Relaxed crystal structures

NbSe2 (R3m), relaxed in rev-vdW-DF2:
{"group": "R3m", "cell": {"a": 3.451, "c": 19.05}, "sites": [["Nb", "3a", 0, 0, 0], ["Se", "3a", 0, 0, 0.2452], ["Se", "3a", 0, 0, 0.422]]}

Bi3Te4 (P-3m1), relaxed in rev-vdW-DF2:
{"group": "P-3m1", "cell": {"a": 4.434, "c": 85.978}, "sites": [["Bi", "2d", "1/3", "2/3", 0.0098], ["Te", "2c", 0, 0, 0.0393], ["Bi", "2d", "2/3", "1/3", 0.0596], ["Te", "2d", "1/3", "2/3", 0.0831], ["Bi", "2c", 0, 0, 0.1069], ["Te", "2d", "2/3", "1/3", 0.1269], ["Te", "2d", "1/3", "2/3", 0.1584], ["Bi", "2c", 0, 0, 0.1785], ["Te", "2d", "2/3", "1/3", 0.2022], ["Bi", "2d", "1/3", "2/3", 0.2259], ["Te", "2c", 0, 0, 0.246], ["Te", "2d", "2/3", "1/3", 0.2775], ["Bi", "2d", "1/3", "2/3", 0.2976], ["Te", "2c", 0, 0, 0.3213], ["Bi", "2d", "2/3", "1/3", 0.345], ["Te", "2d", "1/3", "2/3", 0.3651], ["Te", "2c", 0, 0, 0.3966], ["Bi", "2d", "2/3", "1/3", 0.4167], ["Te", "2d", "1/3", "2/3", 0.4404], ["Bi", "2c", 0, 0, 0.4641], ["Te", "2d", "2/3", "1/3", 0.4842]]}

Ba3Tl2 (I4/mmm), relaxed in rev-vdW-DF2:
{"group": "I4/mmm", "cell": {"a": 4.282, "c": 23.015}, "sites": [["Ba", "2a", 0, 0, 0], ["Ba", "4e", 0, 0, 0.1747], ["Tl", "4e", 0, 0, 0.4086]]}

Ca2Cu (Pnma), relaxed in rev-vdW-DF2:
{"group": "Pnma", "cell": {"a": 5.948, "b": 4.14, "c": 14.337}, "sites": [["Ca", "4c", 0.1315, 0.25, 0.1654], ["Ca", "4c", 0.3674, 0.25, 0.908], ["Cu", "4c", 0.3866, 0.25, 0.5167]]}
